Relaxed surfaces of PtRhO4 (P2/m)

Miller indices refer to the conventional cell with roughly a = 4.5 Å, b = 3.1 Å, c = 4.5 Å, beta = 90.3°. A slab's termination, or an adsorbate's site, needn't be the most stable one. Unless it was free, the lattice is the bulk crystal's, which may come from another functional.

A (10-1) slab (16 O, 4 Pt and 4 Rh atoms, net moment 2.5 μB), relaxed in r2SCAN:
24
Lattice="3.1187 0 0 0 6.3737 0 0 0 26.3868" pbc="T T F"
O 1.559 3.346 7.179
O 0 1.31 8.222
Pt 0 3.285 8.396
O 0 5.263 8.42
Rh 1.559 0.104 8.493
O 1.559 3.233 9.644
O 1.559 0.493 10.377
O 0 4.652 11.383
Pt 0 0.239 11.615
Rh 1.559 3.427 11.587
O 0 2.216 11.794
O 1.559 0.055 12.851
O 1.559 3.727 13.535
O 0 1.566 14.593
Rh 1.559 0.355 14.8
Pt 0 3.542 14.772
O 0 5.504 15.004
O 1.559 3.288 16.01
O 1.559 0.548 16.743
Rh 1.559 3.678 17.893
Pt 0 0.497 17.991
O 0 4.892 17.967
O 0 2.472 18.165
O 1.559 0.436 19.208

A (101) slab (16 O, 4 Pt and 4 Rh atoms, net moment 3.1 μB), relaxed in r2SCAN:
24
Lattice="3.1187 0 0 0 6.3857 0 0 0 26.3409" pbc="T T F"
O 0 0.221 7.173
O 1.559 2.237 8.214
O 1.559 4.663 8.301
Rh 1.559 0.261 8.355
Pt 0 3.454 8.465
O 0 0.27 9.595
O 0 2.963 10.42
O 1.559 5.155 11.253
Pt 0 0.007 11.544
Rh 1.559 3.213 11.616
O 1.559 1.224 11.826
O 0 3.375 12.844
O 0 6.085 13.497
O 1.559 1.85 14.515
Rh 1.559 6.247 14.725
Pt 0 3.067 14.797
O 1.559 4.305 15.087
O 0 0.112 15.921
O 0 2.804 16.746
Pt 0 6.006 17.876
Rh 1.559 2.813 17.986
O 1.559 4.797 18.04
O 1.559 0.837 18.127
O 0 2.853 19.168

A (20-1) slab (48 O, 12 Pt and 12 Rh atoms, net moment 10 μB), relaxed in r2SCAN:
72
Lattice="6.2375 0 0 0 10.1919 0 0 0 26.3121" pbc="T T F"
O 0 8.058 7.324
O 3.119 7.967 7.464
Pt 0 9.917 7.732
O 1.56 3.934 8.018
O 4.677 3.934 8.018
O 1.468 0.671 8.219
O 4.769 0.671 8.219
Rh 1.596 7.08 8.198
Rh 4.641 7.08 8.198
O 0 6.027 8.69
O 3.119 6.073 8.931
Pt 3.119 4.147 9.225
Pt 0 4.166 9.222
O 3.119 2.251 9.646
O 0 2.291 9.771
O 1.557 8.153 9.826
O 4.681 8.153 9.826
Rh 1.56 1.128 10.113
Rh 4.678 1.128 10.113
O 1.56 4.417 10.442
O 4.678 4.417 10.442
O 3.119 10.179 10.537
O 0 0.02 10.669
Pt 0 8.28 11.112
Pt 3.119 8.285 11.102
O 0 6.357 11.607
O 3.119 6.381 11.676
O 1.576 1.903 11.962
O 4.662 1.903 11.962
Rh 1.559 5.261 12.195
Rh 4.679 5.261 12.195
O 1.563 8.497 12.342
O 4.674 8.497 12.342
O 0 4.155 12.731
O 3.119 4.157 12.739
Pt 0 2.22 13.146
Pt 3.119 2.228 13.166
O 0 0.29 13.573
O 3.119 0.292 13.581
O 1.555 6.142 13.97
O 4.682 6.142 13.97
Rh 1.56 9.378 14.117
Rh 4.678 9.378 14.117
O 1.543 2.544 14.35
O 4.694 2.544 14.35
O 0 8.258 14.636
O 3.119 8.282 14.705
Pt 0 6.355 15.21
Pt 3.119 6.359 15.2
O 3.119 4.428 15.643
O 0 4.46 15.775
O 1.559 0.031 15.87
O 4.679 0.031 15.87
Rh 1.559 3.319 16.199
Rh 4.678 3.319 16.199
O 3.119 2.157 16.541
O 1.562 6.486 16.486
O 4.675 6.486 16.486
O 0 2.197 16.666
Pt 0 0.3 17.087
Pt 3.119 0.282 17.09
O 0 8.566 17.382
O 3.119 8.612 17.622
O 1.65 3.776 18.093
O 4.587 3.776 18.093
Rh 1.522 7.559 18.114
Rh 4.715 7.559 18.114
O 1.559 0.513 18.294
O 4.679 0.513 18.294
Pt 3.119 4.722 18.58
O 0 6.673 18.848
O 3.119 6.581 18.988

A (10-2) slab (48 O, 12 Pt and 12 Rh atoms, net moment 8.8 μB), relaxed in r2SCAN:
72
Lattice="6.2375 0 0 0 9.9662 0 0 0 26.5832" pbc="T T F"
O 0 2.125 7.399
O 3.119 2.146 7.607
Pt 0 0.274 7.778
O 1.552 6.548 8.095
O 4.685 6.548 8.095
Rh 1.596 3.167 8.171
Rh 4.642 3.167 8.171
O 1.473 9.319 8.306
O 4.765 9.319 8.306
O 0 4.314 8.437
O 3.119 4.366 8.389
Pt 0 6.101 9.232
Pt 3.119 6.118 9.232
O 1.556 2.36 9.953
O 4.682 2.36 9.953
O 3.119 7.899 9.988
O 0 7.865 10.077
Rh 1.561 9.076 10.233
Rh 4.676 9.076 10.233
O 1.563 5.616 10.376
O 4.674 5.616 10.376
O 3.119 0.292 10.496
O 0 0.263 10.631
Pt 0 2.131 11.22
Pt 3.119 2.123 11.204
O 0 3.979 11.878
O 3.119 3.966 11.896
O 1.575 8.653 12.175
O 4.663 8.653 12.175
Rh 1.559 5.132 12.266
Rh 4.678 5.132 12.266
O 1.563 1.799 12.422
O 4.674 1.799 12.422
O 0 6.305 12.609
O 3.119 6.303 12.609
Pt 3.119 8.143 13.299
Pt 0 8.154 13.284
O 0 0.028 13.975
O 3.119 0.026 13.974
O 1.556 4.532 14.161
O 4.682 4.532 14.161
Rh 1.56 1.199 14.317
Rh 4.678 1.199 14.317
O 1.544 7.645 14.409
O 4.693 7.645 14.409
O 0 2.365 14.687
O 3.119 2.352 14.705
Pt 0 4.208 15.379
Pt 3.119 4.2 15.363
O 3.119 6.068 15.953
O 0 6.039 16.087
O 1.555 0.715 16.208
O 4.682 0.715 16.208
Rh 1.558 7.221 16.35
Rh 4.68 7.221 16.35
O 3.119 8.433 16.506
O 1.563 3.971 16.631
O 4.674 3.971 16.631
O 0 8.398 16.595
Pt 0 0.213 17.352
Pt 3.119 0.23 17.351
O 3.119 2.017 18.146
O 0 1.965 18.194
O 1.646 6.978 18.277
O 4.591 6.978 18.277
Rh 1.523 3.164 18.412
Rh 4.715 3.164 18.412
O 1.566 9.749 18.488
O 4.671 9.749 18.488
Pt 3.119 6.057 18.806
O 0 4.185 18.976
O 3.119 4.206 19.184
